Relaxed structures from a DFT study of a free-standing (101) film of 5 cation layers cut from tetragonal (P42/nmc) HfO2; indexed on a 3.6 × 3.6 × 5.2 Å cell, at -3% biaxial strain, bare

They can include metastable forms, forms that only their symmetry keeps from distorting, and reference structures, such as a clean host or a free molecule. Many lattices were held, and may come from another functional. Learned potentials proposed many of the starting structures, and made any amorphous part.

A bulk crystal (HfO2), relaxed in r2SCAN+rVV10 with the lattice of the film's plane held:
{"group": "P2_1/m", "cell": {"a": 3.743, "b": 3.458, "c": 5.361, "beta": 98.26}, "sites": [["Hf", "2e", 0.191, 0.25, 0.7631], ["O", "2e", 0.2354, 0.75, 0.5698], ["O", "2e", 0.262, 0.75, 0.0634]]}

A film (20 Hf and 40 O atoms), relaxed in r2SCAN+rVV10:
60
Lattice="6.9166 0 0 3.4583 6.0814 0 0 0 28.1" pbc="T T F"
O 3.465 3.073 6.992
O 6.934 3.056 7.018
O 1.723 0.278 7.121
O 5.216 0.239 7.266
Hf 5.184 4.144 7.7
Hf 3.454 1.167 7.978
Hf 6.95 1.182 7.964
Hf 8.656 4.243 8.025
O 6.837 5.076 8.582
O 3.564 5.037 8.655
O 1.761 2.305 8.812
O 5.177 2.42 8.827
O 6.888 1.037 10.046
O 3.516 1.01 10.066
O 8.632 4.433 10.206
O 5.229 4.372 10.52
Hf 1.738 2.212 10.879
Hf 5.204 2.271 10.931
Hf 3.479 5.244 11.022
Hf 6.934 5.26 11.047
O 3.406 3.093 11.552
O 7 3.056 11.665
O 1.725 0.434 11.883
O 5.225 0.37 11.877
O 3.506 5.095 13.136
O 6.907 5.136 13.125
O 5.168 2.479 13.344
O 1.787 2.432 13.501
Hf 5.202 0.263 13.936
Hf 1.753 0.289 13.992
Hf 6.934 3.273 14.109
Hf 3.485 3.298 14.164
O 6.899 1.129 14.6
O 3.519 1.083 14.756
O 5.238 4.507 14.975
O 8.639 4.548 14.964
O 6.962 3.127 16.218
O 3.462 3.191 16.223
O 1.687 0.506 16.435
O 5.28 0.469 16.549
Hf 5.211 4.383 17.053
Hf 8.666 4.399 17.079
Hf 3.483 1.29 17.169
Hf 6.949 1.35 17.221
O 6.916 5.271 17.58
O 3.513 5.21 17.894
O 5.171 2.552 18.035
O 1.799 2.524 18.055
O 3.511 1.142 19.274
O 6.926 1.256 19.288
O 8.581 4.606 19.444
O 5.308 4.568 19.519
Hf 1.737 2.379 20.136
Hf 5.233 2.395 20.123
Hf 3.487 5.399 20.075
Hf 6.961 5.499 20.401
O 3.471 3.322 20.834
O 6.964 3.284 20.979
O 1.755 0.507 21.084
O 5.223 0.488 21.108

A film (20 Hf and 40 O atoms), relaxed in r2SCAN+rVV10:
60
Lattice="6.9166 0 0 3.4583 6.0814 0 0 0 27.9" pbc="T T F"
O 3.457 3.137 7.017
O 6.915 3.137 7.017
O 1.728 0.301 7.14
O 5.187 0.301 7.14
Hf 3.458 1.226 7.907
Hf 6.916 1.226 7.907
Hf 5.187 4.242 7.907
Hf 8.645 4.242 7.907
O 3.458 5.15 8.585
O 6.916 5.15 8.585
O 1.728 2.36 8.777
O 5.186 2.36 8.777
O 3.458 1.074 10.017
O 6.916 1.074 10.017
O 5.187 4.419 10.212
O 8.645 4.419 10.212
Hf 1.729 2.258 10.855
Hf 5.187 2.258 10.855
Hf 3.458 5.284 10.932
Hf 6.916 5.284 10.932
O 3.458 3.125 11.54
O 6.916 3.125 11.54
O 1.729 0.396 11.793
O 5.187 0.396 11.793
O 3.458 5.142 13.044
O 6.916 5.142 13.044
O 1.729 2.451 13.305
O 5.187 2.451 13.305
Hf 1.729 0.276 13.883
Hf 5.187 0.276 13.883
Hf 3.458 3.3 14.017
Hf 6.916 3.3 14.017
O 3.458 1.125 14.596
O 6.916 1.124 14.596
O 5.187 4.515 14.856
O 8.645 4.515 14.856
O 3.458 3.18 16.108
O 6.917 3.18 16.108
O 1.729 0.45 16.361
O 5.187 0.45 16.361
Hf 3.458 1.318 17.046
Hf 6.917 1.318 17.046
Hf 5.187 4.373 16.969
Hf 8.646 4.373 16.969
O 3.458 5.239 17.688
O 6.917 5.239 17.688
O 1.729 2.502 17.883
O 5.187 2.502 17.883
O 3.459 1.216 19.123
O 6.917 1.216 19.123
O 5.188 4.507 19.314
O 8.646 4.507 19.314
Hf 1.729 2.35 19.993
Hf 5.188 2.35 19.993
Hf 3.459 5.414 19.994
Hf 6.917 5.414 19.994
O 3.459 3.275 20.76
O 6.917 3.275 20.76
O 1.73 0.438 20.883
O 5.188 0.438 20.883
